Relaxed structures: P42/nmc ZrO2(001) on C2/c LuNbO4(010)

2 cells of ZrO2(001) on 1 of LuNbO4(010), with [1-10] along [001]; the film is strained by +3.7% and −3.6% in the plane and +0.4% along its normal. The learned potential PET-MAD placed the film on the substrate, for up to three pairs of terminations. DFT then relaxed up to 6 Å on each side of the interface, with the rest of the substrate held and the rest of the film rigid, and the same atoms of each slab alone.

The interface (8 Lu, 8 Nb, 60 O and 14 Zr atoms), relaxed in r2SCAN+rVV10:
90
Lattice="5.0189 0 0 0.3461 5.1506 0 0 0 53.76" pbc="T T F"
O 2.729 1.109 7.097
O 5.15 4.057 7.101
Nb 3.762 0.005 8.129
Lu 1.424 2.579 8.097
O 4.988 1.246 8.973
O 2.89 3.906 8.967
O 2.425 1.306 9.769
O 0.434 3.845 9.773
Nb 1.255 0.002 10.549
Lu 3.938 2.576 10.784
O 5.065 0.864 11.663
O 2.81 4.286 11.661
O 2.639 1.707 12.505
O 5.235 3.443 12.505
Lu 3.764 0 13.415
Nb 1.428 2.575 13.613
O 0.281 1.284 14.449
O 2.575 3.867 14.449
O 2.79 1.284 15.131
O 5.084 3.867 15.131
Nb 3.937 2.575 15.967
Lu 1.255 0 16.164
O 0.13 1.707 17.075
O 2.726 3.443 17.075
O 2.553 0.868 17.86
O 0.303 4.283 17.86
Lu 1.428 2.575 18.771
Nb 3.764 0 18.968
O 4.911 1.291 19.804
O 2.963 3.86 19.804
O 2.402 1.291 20.486
O 0.454 3.86 20.486
Nb 1.255 0 21.322
Lu 3.937 2.575 21.519
O 5.062 0.868 22.43
O 2.812 4.283 22.43
O 2.636 1.714 23.202
O 5.239 3.44 23.201
Lu 3.762 0.007 24.116
Nb 1.43 2.579 24.321
O 0.216 1.338 25.165
O 2.634 3.833 25.168
O 2.694 1.278 25.807
O 5.17 3.896 25.786
Nb 3.938 2.591 26.5
Lu 1.566 5.13 27.003
O 4.814 1.597 27.81
O 2.956 3.452 27.823
O 0.506 4.186 28.697
O 2.284 0.9 28.794
Zr 3.593 2.198 29.542
Zr 1.472 4.975 30.138
O 5.046 1.484 30.769
O 2.949 3.671 30.799
O 2.483 1.083 31.504
O 0.432 3.986 31.699
Zr 1.108 2.231 32.544
Zr 3.798 4.768 32.581
O 4.786 0.984 33.516
O 2.5 3.474 33.537
O 2.277 0.904 34.107
O 4.969 3.505 34.142
Zr 3.627 2.203 35.104
Zr 1.29 4.779 35.104
O 4.798 0.918 36.182
O 2.461 3.494 36.182
O 2.289 0.918 36.691
O 4.972 3.494 36.691
Zr 1.117 2.203 37.769
Zr 3.799 4.778 37.769
O 4.795 0.915 38.766
O 2.459 3.491 38.766
O 2.286 0.916 39.331
O 4.968 3.491 39.331
Zr 3.627 2.203 40.329
Zr 1.29 4.779 40.329
O 0.091 1.211 41.321
O 2.774 3.786 41.321
O 2.589 1.197 42.046
O 0.253 3.772 42.046
Zr 1.127 2.211 43.045
Zr 3.809 4.786 43.045
O 4.837 0.938 43.953
O 2.5 3.513 43.953
O 2.314 0.929 44.714
O 4.996 3.505 44.714
Zr 3.647 2.225 45.595
Zr 1.31 4.8 45.595
O 4.817 0.937 46.596
O 2.481 3.513 46.596

The strained slab of P42/nmc ZrO2(001) alone (28 O and 14 Zr atoms), relaxed in r2SCAN+rVV10:
42
Lattice="5.0189 0 0 0.3461 5.1506 0 0 0 32" pbc="T T F"
O 2.951 1.654 7.143
O 0.615 4.229 7.143
Zr 1.674 0.396 7.993
Zr 4.356 2.971 7.994
O 0.255 1.448 8.933
O 2.938 4.023 8.933
O 2.577 1.217 9.855
O 5.26 3.792 9.855
Zr 1.113 2.231 10.835
Zr 3.796 4.806 10.835
O 4.812 0.953 11.77
O 2.476 3.529 11.77
O 2.288 0.938 12.414
O 4.97 3.513 12.414
Zr 3.626 2.227 13.379
Zr 1.289 4.802 13.379
O 4.796 0.942 14.456
O 2.46 3.517 14.456
O 2.288 0.942 14.966
O 4.971 3.517 14.966
Zr 1.115 2.227 16.043
Zr 3.798 4.802 16.043
O 4.794 0.939 17.041
O 2.458 3.514 17.041
O 2.285 0.94 17.606
O 4.967 3.515 17.606
Zr 3.626 2.227 18.603
Zr 1.289 4.802 18.603
O 0.09 1.235 19.596
O 2.773 3.81 19.596
O 2.588 1.22 20.32
O 5.271 3.796 20.32
Zr 1.126 2.234 21.319
Zr 3.808 4.809 21.319
O 4.835 0.962 22.228
O 2.499 3.537 22.228
O 2.312 0.953 22.989
O 4.995 3.528 22.989
Zr 3.645 2.249 23.869
Zr 1.309 4.824 23.869
O 4.816 0.961 24.87
O 2.48 3.536 24.87
